Relaxed structures: Ia-3 Lu2O3(110) on R-3m NaLuS2(10-11)

2 cells of Lu2O3(110) on 6 of NaLuS2(10-11), with [1-11] along [2-31-1]; the film is strained by +5.0% and −1.2% in the plane and −1.3% along its normal. The learned potential PET-MAD placed the film on the substrate, for up to three pairs of terminations. DFT then relaxed up to 6 Å on each side of the interface, with the rest of the substrate held and the rest of the film rigid, and the same atoms of each slab alone.

The interface (116 Lu, 36 Na, 120 O and 72 S atoms), relaxed in r2SCAN+rVV10:
344
Lattice="-5.7972 -6.6333 0 11.5945 -13.2666 0 0 0 50.4" pbc="T T F"
Na 7.697 -16.4 6.67
Na -1.965 -9.767 6.67
Na 5.765 -9.767 6.67
S 5.822 -14.558 7.141
S -3.84 -7.925 7.141
S 3.89 -7.925 7.141
S 1.905 -14.633 7.188
S 9.635 -14.633 7.188
S -0.027 -8 7.188
Lu 3.843 -13.292 8.181
Lu 0.02 -13.216 8.223
Lu 7.75 -13.216 8.223
Lu 1.91 -6.659 8.181
Lu -1.912 -6.582 8.223
Lu -0.022 -0.025 8.181
S 1.954 -11.489 8.906
S 9.683 -11.489 8.906
S 5.778 -11.45 8.867
S 0.021 -4.855 8.906
S -3.884 -4.817 8.867
S 3.845 -4.816 8.867
Na 5.759 -16.137 9.623
Na 0.036 -9.518 9.637
Na 3.826 -9.503 9.623
Na 7.766 -9.518 9.637
Na -1.897 -2.885 9.637
Na 1.894 -2.87 9.623
S 3.874 -14.186 10.594
S 7.719 -14.182 10.6
S 1.942 -7.553 10.594
S -1.943 -7.549 10.6
S 5.787 -7.549 10.6
S 0.009 -0.92 10.594
Lu 1.935 -12.472 11.377
Lu 5.795 -12.466 11.387
Lu 9.665 -12.472 11.377
Lu -3.867 -5.833 11.387
Lu 0.003 -5.839 11.377
Lu 3.863 -5.833 11.387
S 5.797 -17.472 12.236
S 0 -10.839 12.236
S 3.865 -10.839 12.236
S 7.73 -10.839 12.236
S -1.932 -4.205 12.236
S 1.932 -4.205 12.236
Na 3.865 -15.518 13.035
Na 7.73 -15.518 13.035
Na -1.932 -8.885 13.035
Na 1.932 -8.885 13.035
Na 5.797 -8.885 13.035
Na 0 -2.252 13.035
S 1.932 -13.565 13.833
S 5.797 -13.565 13.833
S 9.662 -13.565 13.833
S -3.865 -6.932 13.833
S 0 -6.932 13.833
S 3.865 -6.932 13.833
Lu 5.797 -18.553 14.685
Lu 0 -11.92 14.685
Lu 3.865 -11.92 14.685
Lu 7.73 -11.92 14.685
Lu -1.932 -5.287 14.685
Lu 1.932 -5.287 14.685
S 3.865 -16.909 15.536
S 7.73 -16.909 15.536
S -1.932 -10.276 15.536
S 1.932 -10.276 15.536
S 5.797 -10.276 15.536
S 0 -3.642 15.536
Na 1.932 -14.955 16.334
Na 5.797 -14.955 16.334
Na 9.662 -14.955 16.334
Na -3.865 -8.322 16.334
Na 0 -8.322 16.334
Na 3.865 -8.322 16.334
S 5.797 -19.635 17.133
S 0 -13.002 17.133
S 3.865 -13.002 17.133
S 7.73 -13.002 17.133
S -1.932 -6.369 17.133
S 1.932 -6.369 17.133
Lu 1.932 -11.357 17.984
Lu 5.797 -11.357 17.984
Lu 9.662 -11.357 17.984
Lu -3.865 -4.724 17.984
Lu 0 -4.724 17.984
Lu 3.865 -4.724 17.984
S 5.797 -16.346 18.835
S 0 -9.713 18.835
S 3.865 -9.713 18.835
S 7.73 -9.713 18.835
S -1.932 -3.079 18.835
S 1.932 -3.079 18.835
Na 3.865 -14.393 19.634
Na 7.73 -14.393 19.634
Na -1.932 -7.759 19.634
Na 1.932 -7.759 19.634
Na 5.797 -7.759 19.634
Na 0 -1.126 19.634
S 1.932 -12.439 20.432
S 5.797 -12.439 20.432
S 9.662 -12.439 20.432
S -3.865 -5.806 20.432
S 0 -5.806 20.432
S 3.865 -5.806 20.432
Lu 7.739 -10.765 21.246
Lu 5.803 -17.426 21.253
Lu -0.017 -10.778 21.313
Lu 3.842 -10.768 21.297
Lu -1.898 -4.161 21.281
Lu 1.931 -4.171 21.375
S 7.742 -15.739 21.97
S 3.868 -15.825 22.053
S 5.768 -9.135 22.087
S -0.009 -2.578 22.142
S -1.909 -9.235 22.168
S 1.921 -9.135 22.156
Na 9.776 -13.776 22.716
Na -3.836 -7.248 22.716
Na 5.712 -13.821 22.769
Na 2.053 -13.847 22.918
Na -0.079 -7.137 22.955
Na 3.821 -7.149 22.97
S 7.731 -11.921 23.597
S 5.987 -18.509 23.712
S 1.877 -5.263 23.897
S -1.985 -5.165 23.864
S 0.107 -11.79 24.043
S 3.72 -11.788 24.049
Lu 7.753 -16.544 24.389
Lu 5.846 -10.265 24.515
Lu 3.982 -17.058 24.569
Lu 1.861 -9.834 24.733
Lu -0.103 -3.567 24.831
Lu -1.993 -10.332 24.851
S 5.645 -15.205 25.045
S 9.61 -14.909 25.025
S -3.884 -8.563 25.025
S 2.092 -15.421 25.225
S -0.209 -8.485 25.331
S 3.923 -8.534 25.47
Na 6.094 -7.223 25.65
Na 7.202 -13.256 25.737
Na -3.827 -5.918 25.698
O 5.961 -11.142 26.461
O 4.037 -17.347 26.69
Lu 3.796 -11.541 26.92
O -1.777 -11.102 26.884
O -0.301 -3.412 27.026
O 7.939 -17.203 27.073
O 2.029 -10.286 27.101
Lu 0.408 -11.702 27.31
Lu 7.809 -10.433 27.273
Lu -0.996 -6.97 27.304
Lu 0.975 -1.578 27.338
Lu 5.914 -16.41 27.446
O 7.203 -14.629 27.4
O 2.276 -12.93 27.373
Lu 3.043 -6.446 27.396
O 0.937 -6.129 27.364
Lu 9.18 -15.398 27.502
O -3.197 -6.835 27.6
O 5.226 -6.848 27.654
O 10.803 -13.973 27.82
O -0.618 -8.446 28.703
Lu 0.545 -4.501 28.723
Lu 3.23 -14.137 28.799
O 4.624 -12.394 28.753
O 8.036 -11.86 28.782
O 7.471 -9.087 28.907
O 1.811 -2.69 28.864
O 6 -17.972 29.019
Lu -1.982 -10.142 28.978
O 3.136 -8.049 28.966
Lu -3.451 -5.231 28.97
Lu 6.716 -13.548 29.078
Lu 5.273 -8.329 29.067
O -1.224 -5.681 29.095
O 5.142 -15.238 29.18
Lu 1.398 -9.26 29.17
Lu 10.073 -12.679 29.258
O 0.083 -11.042 29.265
O 2.656 -5.297 29.27
O 8.699 -14.431 29.484
O 8.01 -16.986 30.644
O 2.695 -13.33 30.635
Lu 7.575 -10.635 30.58
Lu -1.159 -7.281 30.582
O -0.153 -3.438 30.624
O 5.391 -9.824 30.706
O 5.12 -7.006 30.68
O -3.322 -6.563 30.745
Lu 5.767 -16.721 30.8
Lu 4.283 -11.664 30.788
O 2.366 -10.497 30.838
Lu 2.879 -6.752 30.816
Lu 1.358 -1.783 30.808
O -2.187 -9.157 30.936
O 1.02 -7.936 30.927
O -0.503 -0.581 30.934
O 6.441 -12.412 30.981
Lu 0.843 -12.119 31.026
O 9.685 -11.237 30.999
Lu 9.572 -15.504 31.07
O 5.148 -15.19 32.278
O 2.25 -5.24 32.278
O 7.613 -9.448 32.383
Lu 5.504 -8.434 32.373
O -1.083 -6.131 32.383
Lu -3.192 -5.117 32.373
O 8.631 -14.059 32.463
O -0.064 -10.742 32.463
Lu 3.092 -14.293 32.59
Lu 10.342 -12.635 32.586
Lu 1.646 -9.318 32.586
Lu 0.194 -4.343 32.59
O 6.25 -17.843 32.708
O 3.351 -7.893 32.708
Lu 6.479 -13.52 32.802
O 4.37 -12.51 32.795
Lu -2.216 -10.204 32.802
O 1.471 -2.561 32.795
O 1.034 -13.399 32.897
O -1.865 -3.449 32.897
Lu 5.343 -16.41 34.151
O 2.291 -10.726 34.194
O 5.493 -9.507 34.231
Lu 2.444 -6.46 34.151
O -3.203 -6.191 34.231
O -0.608 -0.776 34.194
O 9.615 -11.441 34.317
O 0.919 -8.124 34.317
Lu 9.107 -15.211 34.358
O 6.609 -12.099 34.443
Lu 0.411 -11.894 34.358
Lu 7.707 -10.259 34.393
O -2.087 -8.782 34.443
Lu -0.989 -6.942 34.393
O 3.463 -15.248 34.549
O 6.89 -14.946 34.521
O 0.564 -5.298 34.549
O 3.991 -4.996 34.521
Lu 4.408 -11.359 34.606
Lu -4.288 -8.043 34.606
O 0.842 -13.409 35.849
O -2.057 -3.46 35.849
O 6.152 -17.423 35.911
Lu 10.619 -12.611 35.917
Lu 1.923 -9.294 35.917
O 3.254 -7.473 35.911
O 4.506 -12.971 36.102
O 1.608 -3.022 36.102
O 8.925 -13.951 36.216
Lu 6.716 -13.463 36.161
O 0.229 -10.634 36.216
Lu -1.98 -10.146 36.161
Lu 5.27 -8.489 36.162
Lu -3.426 -5.172 36.162
Lu 2.816 -14.316 36.401
O 7.284 -9.504 36.409
O -1.412 -6.188 36.409
Lu -0.082 -4.366 36.401
O 3.896 -10.2 36.473
O -4.799 -6.883 36.473
Lu 9.027 -15.565 37.713
Lu 0.331 -12.248 37.713
O 6.543 -11.982 37.8
O 9.973 -11.687 37.774
O -2.153 -8.665 37.8
O 1.277 -8.37 37.774
Lu 5.728 -16.673 37.93
O 6.819 -14.83 37.876
Lu 2.829 -6.723 37.93
O 3.92 -4.88 37.876
O 3.82 -15.49 38.004
Lu 4.327 -11.716 37.962
O 0.921 -5.54 38.004
Lu 1.428 -1.766 37.962
O 7.939 -17.415 38.091
O 2.446 -12.889 38.125
O 5.04 -7.465 38.091
O -0.452 -2.939 38.125
Lu 8.092 -10.52 38.172
Lu -0.604 -7.204 38.172
O 3.725 -10.208 39.425
O -4.97 -6.891 39.425
O 9.065 -14.426 39.54
Lu 6.961 -13.412 39.546
O 0.369 -11.11 39.54
Lu -1.735 -10.095 39.546
O 7.178 -9.082 39.634
O -1.518 -5.765 39.634
Lu 3.094 -14.298 39.746
Lu 10.338 -12.626 39.733
Lu 1.642 -9.31 39.733
Lu 0.195 -4.348 39.746
O 4.816 -12.875 39.848
O 1.917 -2.926 39.848
Lu 5.021 -8.545 39.94
Lu -3.675 -5.228 39.94
O 5.813 -17.471 39.993
O 2.914 -7.521 39.993
O 8.276 -11.716 40.082
O -0.42 -8.399 40.082
Lu 3.923 -11.484 41.344
Lu 1.024 -1.534 41.344
O 3.762 -15.681 41.41
O 6.946 -14.539 41.398
O 2.39 -13.078 41.441
O -1.75 -11.222 41.398
O 0.863 -5.731 41.41
O -0.509 -3.128 41.441
Lu 9.178 -15.251 41.601
Lu 0.483 -11.935 41.601
O 8.048 -17.107 41.669
O 10.702 -13.588 41.681
O 2.006 -10.271 41.681
Lu 7.678 -10.202 41.666
O 5.445 -9.945 41.71
O 5.149 -7.157 41.669
Lu -1.018 -6.885 41.666
O -3.251 -6.628 41.71
Lu 5.844 -16.413 41.98
Lu 2.946 -6.463 41.98
O 4.774 -12.517 42.996
O 8.166 -11.77 43.027
O -0.53 -8.453 43.027
O 1.876 -2.567 42.996
Lu 3.483 -14.303 43.053
Lu 0.585 -4.353 43.053
Lu 6.725 -13.525 43.235
Lu -1.971 -10.208 43.235
Lu 5.29 -8.528 43.204
Lu -3.406 -5.212 43.204
O 6.04 -18.156 43.403
Lu 9.984 -12.677 43.404
Lu 1.288 -9.36 43.404
O 7.397 -8.68 43.369
O 3.141 -8.207 43.403
O -1.299 -5.363 43.369
O 5.359 -15.129 43.64
O 8.798 -14.434 43.564
O 0.102 -11.117 43.564
O 2.46 -5.179 43.64

The strained slab of Ia-3 Lu2O3(110) alone (80 Lu and 120 O atoms), relaxed in r2SCAN+rVV10:
200
Lattice="-5.7972 -6.6333 0 11.5945 -13.2666 0 0 0 30.24" pbc="T T F"
O 7.051 -14.436 6.895
O -1.644 -11.12 6.895
O 3.782 -15.927 6.971
Lu 3.755 -11.352 7.03
O 0.883 -5.977 6.971
Lu 0.856 -1.403 7.03
O 2.382 -12.983 7.098
O 5.497 -10.077 7.118
O -3.199 -6.76 7.118
O -0.517 -3.033 7.097
Lu 9.101 -15.196 7.187
O 10.713 -13.606 7.247
Lu 0.406 -11.88 7.187
O 2.017 -10.289 7.247
Lu 7.663 -10.163 7.168
Lu -1.033 -6.846 7.168
O 8 -16.947 7.259
Lu 5.921 -16.222 7.342
O 5.101 -6.997 7.259
Lu 3.023 -6.272 7.342
O 8.087 -11.722 8.433
O -0.609 -8.406 8.433
Lu 3.363 -14.27 8.474
Lu 0.464 -4.32 8.474
O 4.681 -12.458 8.564
O 1.783 -2.508 8.564
Lu 5.213 -8.489 8.699
Lu -3.483 -5.173 8.699
O 5.947 -17.923 8.769
Lu 6.734 -13.434 8.751
Lu -1.962 -10.117 8.751
O 7.463 -8.995 8.848
O 3.049 -7.973 8.769
O -1.233 -5.679 8.848
Lu 10.079 -12.624 9.039
Lu 1.383 -9.307 9.039
O 5.437 -15.15 9.108
O 8.734 -14.416 9.118
O 0.038 -11.1 9.118
O 2.538 -5.2 9.108
O 8.016 -16.995 10.439
O 2.753 -13.374 10.404
Lu 7.559 -10.601 10.387
Lu -1.137 -7.284 10.387
O 5.118 -7.046 10.439
O -0.145 -3.424 10.404
O 5.382 -9.87 10.515
O -3.313 -6.553 10.515
Lu 5.807 -16.71 10.612
O 11.082 -13.845 10.637
Lu 4.287 -11.716 10.589
O 2.386 -10.528 10.637
Lu 2.908 -6.76 10.612
Lu 1.389 -1.766 10.589
O 6.51 -12.44 10.729
O -2.186 -9.123 10.729
Lu 9.558 -15.516 10.811
Lu 0.862 -12.199 10.811
O 9.692 -11.247 10.771
O 0.996 -7.931 10.771
O 5.163 -15.201 12.057
O 2.265 -5.251 12.057
O 8.646 -14.07 12.242
O -0.05 -10.754 12.242
O 7.628 -9.459 12.162
Lu 5.519 -8.445 12.152
O -1.068 -6.143 12.162
Lu -3.177 -5.128 12.152
Lu 3.107 -14.305 12.369
Lu 10.357 -12.646 12.365
Lu 1.661 -9.329 12.365
Lu 0.209 -4.355 12.369
O 6.265 -17.854 12.487
O 3.366 -7.904 12.487
Lu 6.494 -13.531 12.581
O 4.385 -12.521 12.573
Lu -2.202 -10.215 12.581
O 1.486 -2.572 12.573
O 1.049 -13.41 12.676
O -1.85 -3.461 12.676
Lu 5.358 -16.421 13.93
Lu 2.459 -6.471 13.93
O 2.306 -10.737 13.973
O 5.508 -9.518 14.01
O -3.188 -6.202 14.01
O -0.593 -0.787 13.973
Lu 9.122 -15.222 14.137
Lu 0.426 -11.905 14.137
O 9.63 -11.452 14.096
O 0.934 -8.135 14.096
O 6.624 -12.11 14.222
Lu 7.722 -10.27 14.172
O -2.072 -8.793 14.222
Lu -0.974 -6.953 14.172
O 3.478 -15.259 14.328
O 6.905 -14.957 14.3
O 0.579 -5.309 14.328
O 4.006 -5.008 14.3
Lu 4.423 -11.37 14.385
Lu -4.273 -8.054 14.385
O 0.857 -13.421 15.628
O -2.042 -3.471 15.628
O 6.167 -17.434 15.69
Lu 10.634 -12.622 15.696
Lu 1.938 -9.305 15.696
O 3.268 -7.484 15.69
Lu 6.731 -13.474 15.94
O 4.521 -12.982 15.881
Lu -1.965 -10.158 15.94
Lu 5.285 -8.5 15.941
Lu -3.411 -5.183 15.941
O 1.623 -3.033 15.881
O 8.94 -13.962 15.995
O 0.244 -10.645 15.995
Lu 2.831 -14.327 16.18
O 7.298 -9.515 16.188
O -1.397 -6.199 16.188
Lu -0.067 -4.377 16.18
O 3.911 -10.211 16.252
O -4.785 -6.894 16.252
Lu 9.042 -15.576 17.491
Lu 0.346 -12.259 17.491
O 6.558 -11.993 17.579
O 9.988 -11.698 17.553
O -2.138 -8.677 17.579
O 1.292 -8.381 17.553
Lu 5.743 -16.684 17.709
O 6.833 -14.841 17.655
Lu 4.342 -11.727 17.741
Lu 2.844 -6.734 17.709
O 3.935 -4.891 17.655
Lu 1.443 -1.777 17.741
O 3.835 -15.501 17.783
O 0.936 -5.551 17.783
O 7.954 -17.426 17.87
O 2.461 -12.9 17.904
O 5.055 -7.476 17.87
O -0.437 -2.95 17.904
Lu 8.107 -10.531 17.951
Lu -0.589 -7.215 17.951
O 3.74 -10.219 19.204
O -4.955 -6.903 19.204
O 9.08 -14.437 19.319
Lu 6.976 -13.423 19.325
O 0.384 -11.121 19.319
Lu -1.72 -10.106 19.325
O 7.193 -9.093 19.412
O -1.503 -5.776 19.412
Lu 3.109 -14.309 19.525
Lu 10.352 -12.637 19.512
Lu 1.657 -9.321 19.512
Lu 0.21 -4.359 19.525
O 4.831 -12.886 19.627
O 1.932 -2.937 19.627
Lu 5.036 -8.556 19.719
Lu -3.66 -5.239 19.719
O 5.828 -17.482 19.772
O 2.929 -7.532 19.772
O 8.291 -11.727 19.861
O -0.405 -8.41 19.861
Lu 3.938 -11.495 21.123
Lu 1.039 -1.546 21.123
O 3.777 -15.692 21.189
O 6.961 -14.55 21.177
O 2.405 -13.089 21.22
O -1.735 -11.233 21.177
O 0.878 -5.742 21.189
O -0.494 -3.139 21.22
O 8.062 -17.118 21.448
Lu 9.193 -15.262 21.38
Lu 0.497 -11.946 21.38
Lu 7.693 -10.213 21.445
O 5.164 -7.168 21.448
Lu -1.003 -6.896 21.445
O 10.717 -13.599 21.46
O 2.021 -10.283 21.46
O 5.46 -9.956 21.489
O -3.236 -6.639 21.489
Lu 5.859 -16.424 21.759
Lu 2.96 -6.474 21.759
Lu 3.498 -14.314 22.832
O 4.789 -12.528 22.775
O 8.181 -11.781 22.806
O -0.515 -8.464 22.806
Lu 0.6 -4.364 22.832
O 1.891 -2.578 22.775
Lu 6.74 -13.536 23.014
Lu -1.956 -10.22 23.014
Lu 5.304 -8.539 22.983
Lu -3.392 -5.223 22.983
O 7.412 -8.691 23.148
O -1.284 -5.375 23.148
O 6.055 -18.168 23.182
Lu 9.999 -12.688 23.183
Lu 1.303 -9.371 23.183
O 3.156 -8.218 23.182
O 8.813 -14.445 23.343
O 0.117 -11.129 23.343
O 5.374 -15.14 23.419
O 2.475 -5.19 23.419

The interface (116 Lu, 36 Na, 120 O and 72 S atoms), relaxed in r2SCAN+rVV10:
344
Lattice="-5.7972 -6.6333 0 11.5945 -13.2666 0 0 0 50.4" pbc="T T F"
Na 7.697 -16.4 6.624
Na -1.965 -9.767 6.624
Na 5.765 -9.767 6.624
S 1.905 -14.633 7.141
S 5.822 -14.558 7.094
S 9.635 -14.633 7.141
S -0.027 -8 7.141
S -3.84 -7.925 7.094
S 3.89 -7.925 7.094
Lu 3.843 -13.292 8.135
Lu 1.91 -6.659 8.135
Lu -0.022 -0.025 8.135
Lu 0.02 -13.216 8.177
Lu 7.75 -13.216 8.177
Lu -1.912 -6.582 8.177
S 5.778 -11.45 8.821
S -3.884 -4.817 8.821
S 3.845 -4.816 8.821
S 1.954 -11.489 8.859
S 9.683 -11.489 8.859
S 0.021 -4.855 8.859
Na 5.759 -16.137 9.577
Na 0.036 -9.518 9.591
Na 3.826 -9.503 9.577
Na 7.766 -9.518 9.591
Na -1.897 -2.885 9.591
Na 1.894 -2.87 9.577
S 3.874 -14.186 10.547
S 1.942 -7.553 10.547
S 0.009 -0.92 10.547
S 7.719 -14.182 10.553
S -1.943 -7.549 10.553
S 5.787 -7.549 10.553
Lu 1.935 -12.472 11.331
Lu 5.795 -12.466 11.341
Lu 9.665 -12.472 11.331
Lu -3.867 -5.833 11.341
Lu 0.003 -5.839 11.331
Lu 3.863 -5.833 11.341
S 5.797 -17.472 12.19
S 0 -10.839 12.19
S 3.865 -10.839 12.19
S 7.73 -10.839 12.19
S -1.932 -4.205 12.19
S 1.932 -4.205 12.19
Na 3.865 -15.518 12.988
Na 7.73 -15.518 12.988
Na -1.932 -8.885 12.988
Na 1.932 -8.885 12.988
Na 5.797 -8.885 12.988
Na 0 -2.252 12.988
S 1.932 -13.565 13.787
S 5.797 -13.565 13.787
S 9.662 -13.565 13.787
S -3.865 -6.932 13.787
S 0 -6.932 13.787
S 3.865 -6.932 13.787
Lu 5.797 -18.553 14.638
Lu 0 -11.92 14.638
Lu 3.865 -11.92 14.638
Lu 7.73 -11.92 14.638
Lu -1.932 -5.287 14.638
Lu 1.932 -5.287 14.638
S 3.865 -16.909 15.489
S 7.73 -16.909 15.489
S -1.932 -10.276 15.489
S 1.932 -10.276 15.489
S 5.797 -10.276 15.489
S 0 -3.642 15.489
Na 1.932 -14.955 16.288
Na 5.797 -14.955 16.288
Na 9.662 -14.955 16.288
Na -3.865 -8.322 16.288
Na 0 -8.322 16.288
Na 3.865 -8.322 16.288
S 5.797 -19.635 17.086
S 0 -13.002 17.086
S 3.865 -13.002 17.086
S 7.73 -13.002 17.086
S -1.932 -6.369 17.086
S 1.932 -6.369 17.086
Lu 1.932 -11.357 17.937
Lu 5.797 -11.357 17.937
Lu 9.662 -11.357 17.937
Lu -3.865 -4.724 17.937
Lu 0 -4.724 17.937
Lu 3.865 -4.724 17.937
S 5.797 -16.346 18.789
S 0 -9.713 18.789
S 3.865 -9.713 18.789
S 7.73 -9.713 18.789
S -1.932 -3.079 18.789
S 1.932 -3.079 18.789
Na 3.865 -14.393 19.587
Na 7.73 -14.393 19.587
Na -1.932 -7.759 19.587
Na 1.932 -7.759 19.587
Na 5.797 -7.759 19.587
Na 0 -1.126 19.587
S 1.932 -12.439 20.386
S 5.797 -12.439 20.386
S 9.662 -12.439 20.386
S -3.865 -5.806 20.386
S 0 -5.806 20.386
S 3.865 -5.806 20.386
Lu 5.742 -17.372 21.163
Lu 0.052 -10.806 21.17
Lu 1.87 -4.165 21.211
Lu 3.904 -10.777 21.26
Lu 7.774 -10.749 21.333
Lu -1.936 -4.167 21.277
S -1.969 -9.091 21.922
S 3.915 -15.815 22.04
S 1.938 -9.249 22.044
S 5.829 -9.117 22.024
S 7.696 -15.835 22.154
S -0.045 -2.562 22.171
Na 3.816 -7.219 22.644
Na 2.068 -13.825 22.728
Na 5.736 -13.884 22.771
Na 0.128 -7.24 22.788
Na -4.068 -7.176 23.02
Na 9.707 -13.803 23.271
S -0.024 -11.915 23.587
S 1.968 -5.316 23.644
S -2.021 -5.289 23.722
S 4.068 -11.833 23.751
S 7.846 -11.578 24.035
Lu -1.958 -10.21 24.13
S 5.791 -18.603 24.631
Lu 7.628 -16.797 24.581
Lu 5.777 -9.807 24.639
Lu 2.031 -10.493 24.665
Lu 0.006 -3.821 24.738
S 3.591 -8.45 24.949
S 0.032 -8.826 25.042
S 1.754 -14.688 25.186
S 5.768 -15.117 25.283
S 1.956 -2.258 25.368
Na 5.996 -12.485 25.597
Na -1.834 -7.192 25.557
S -2 -2.312 25.643
Lu 3.69 -16.707 25.658
Na 5.243 -6.577 25.754
O 0.213 -4.628 26.728
O 2.121 -10.765 26.87
O 5.664 -10.12 26.891
Lu 8.965 -13.387 27.219
O -2.877 -6.485 27.246
O 9.571 -11.367 27.338
Lu -4.851 -5.873 27.315
O 3.37 -15.406 27.474
O 10.978 -13.837 27.541
Lu 0.292 -9.639 27.466
Lu 3.625 -9.064 27.454
Lu 2.136 -3.888 27.518
O 6.778 -12.884 27.635
O 7.736 -17.29 27.673
Lu 5.159 -14.304 27.678
Lu 6.975 -8.428 27.702
Lu -1.748 -4.737 27.655
O -1.827 -9.399 27.801
O 4.979 -7.458 27.772
O 1.676 -8.224 27.995
Lu 5.908 -11.34 28.854
O 2.783 -5.419 28.937
Lu -2.683 -7.79 28.962
O 8.875 -14.283 29.115
O 4.355 -12.926 29.133
Lu 2.428 -11.705 29.144
O 0.317 -10.989 29.1
Lu 3.735 -16.75 29.153
O 5.681 -15.619 29.158
O -1.092 -6.278 29.241
O 1.482 -2.844 29.172
O 1.374 -13.55 29.304
O 3.986 -10.139 29.305
O 7.332 -9.775 29.349
Lu 1.048 -6.688 29.272
Lu -0.433 -1.648 29.267
O -4.579 -6.721 29.427
Lu 4.98 -6.179 29.434
O -1.557 -3.51 29.372
Lu 7.833 -16.151 29.46
O 10.068 -11.574 30.645
O 6.654 -12.262 30.74
O 1.382 -8.211 30.729
Lu 5.344 -14.079 30.814
O -1.961 -8.881 30.771
Lu 2.498 -4.043 30.755
O 5.032 -7.767 30.943
O 3.621 -15.436 31.042
Lu 1.455 -14.914 31.006
Lu 8.687 -13.262 31.008
Lu 0.031 -9.942 31.034
Lu -1.413 -4.923 31.009
O -3.614 -4.457 30.983
O 0.839 -5.442 31.091
Lu 6.282 -19.073 31.236
O 2.072 -10.954 31.21
Lu 3.382 -9.154 31.217
O 7.307 -14.958 31.342
O 10.729 -14.213 31.285
O -1.359 -11.631 31.295
Lu 3.774 -17.011 32.552
O 1.289 -13.428 32.64
O 4.719 -13.132 32.614
Lu 0.875 -7.061 32.552
O -1.609 -3.478 32.64
O 1.821 -3.182 32.614
O 7.362 -9.642 32.716
O -1.334 -6.326 32.716
Lu 7.769 -16.478 32.801
Lu 6.271 -11.485 32.77
O 4.364 -10.302 32.844
Lu -2.425 -8.169 32.77
O -4.332 -6.986 32.844
Lu 4.87 -6.528 32.801
O 8.482 -12.227 32.931
O -0.214 -8.911 32.931
O 5.888 -17.651 32.965
Lu 2.839 -11.966 33.012
O 2.99 -7.701 32.965
Lu -0.06 -2.016 33.012
O 7.141 -14.978 34.265
O 4.243 -5.028 34.265
O 3.809 -15.869 34.369
Lu 1.699 -14.854 34.36
O 10.624 -13.847 34.45
O 1.928 -10.53 34.45
O 0.91 -5.919 34.369
Lu -1.199 -4.904 34.36
Lu 5.085 -14.081 34.577
Lu 3.639 -9.105 34.573
Lu -5.057 -5.789 34.573
Lu 2.187 -4.131 34.577
O 5.344 -7.681 34.695
O -3.352 -4.364 34.695
Lu 8.472 -13.308 34.789
O 6.362 -12.298 34.781
Lu -0.224 -9.991 34.789
O -2.333 -8.981 34.781
O 3.027 -13.187 34.884
O 0.128 -3.237 34.884
Lu 7.336 -16.197 36.138
Lu 4.437 -6.247 36.138
O 4.284 -10.513 36.181
O 7.486 -9.295 36.218
O -4.412 -7.197 36.181
O -1.21 -5.978 36.218
O 5.81 -17.862 36.304
Lu 2.404 -11.681 36.345
O 2.912 -7.912 36.304
Lu -0.495 -1.732 36.345
Lu 3.902 -16.679 36.38
O 8.602 -11.886 36.43
O -0.094 -8.569 36.43
Lu 1.004 -6.729 36.38
O 5.456 -15.035 36.535
O 8.883 -14.734 36.508
O 0.187 -11.417 36.508
O 2.557 -5.085 36.535
Lu 6.401 -11.147 36.593
Lu -2.295 -7.83 36.593
O 2.835 -13.197 37.836
O -0.064 -3.247 37.836
Lu 3.916 -9.082 37.904
O 5.246 -7.261 37.898
Lu -4.78 -5.765 37.904
O -3.449 -3.944 37.898
Lu 1.465 -14.909 38.149
Lu 8.709 -13.251 38.148
O 6.499 -12.759 38.089
Lu 0.013 -9.934 38.148
O -2.197 -9.442 38.089
Lu -1.433 -4.96 38.149
O 10.918 -13.738 38.203
O 2.222 -10.422 38.203
O 3.479 -15.925 38.396
Lu 4.809 -14.103 38.388
O 0.58 -5.975 38.396
Lu 1.911 -4.153 38.388
O 5.889 -9.987 38.46
O -2.807 -6.671 38.46
Lu 2.333 -12.054 39.723
Lu -0.566 -2.104 39.723
O 6.142 -18.089 39.765
O 8.537 -11.757 39.788
O -0.158 -8.44 39.788
O 3.243 -8.139 39.765
Lu 7.722 -16.461 39.909
O 8.794 -14.607 39.883
O 0.099 -11.291 39.883
Lu 4.824 -6.511 39.909
O 5.822 -15.275 39.987
Lu 6.298 -11.508 39.964
Lu -2.397 -8.191 39.964
O 2.923 -5.325 39.987
Lu 4.299 -16.919 40.14
O 1.258 -13.922 40.139
O 4.444 -12.691 40.103
Lu 1.4 -6.969 40.14
O -1.641 -3.972 40.139
O 1.545 -2.741 40.103
O 5.643 -9.974 41.449
O -3.053 -6.657 41.449
Lu 8.9 -13.165 41.547
O 2.342 -10.825 41.48
Lu 0.204 -9.849 41.547
O -0.556 -0.875 41.48
O 3.403 -15.488 41.652
O 0.504 -5.538 41.652
Lu 6.504 -19.008 41.816
Lu 3.606 -9.058 41.816
O 7.792 -17.216 41.942
Lu 5.147 -14.051 41.865
O 6.787 -12.619 41.862
O -1.909 -9.303 41.862
O 4.893 -7.266 41.942
Lu 2.248 -4.101 41.865
O 4.429 -18.126 42.113
Lu 7.038 -8.307 42.118
O 1.531 -8.176 42.113
Lu -1.657 -4.99 42.118
O 4.261 -12.728 43.231
O 1.362 -2.778 43.231
Lu 5.746 -11.114 43.252
Lu -2.95 -7.798 43.252
Lu 3.835 -16.597 43.372
O 8.934 -14.235 43.386
Lu 2.431 -11.654 43.432
O 0.238 -10.918 43.386
Lu 0.936 -6.647 43.372
Lu -0.468 -1.704 43.432
O 5.729 -15.565 43.453
O 2.83 -5.615 43.453
Lu 7.894 -15.98 43.605
O 1.211 -13.466 43.637
O 7.536 -9.966 43.634
O -1.16 -6.65 43.634
Lu 4.995 -6.03 43.605
O -1.688 -3.516 43.637
O 3.914 -10.022 43.712
O -4.782 -6.706 43.712
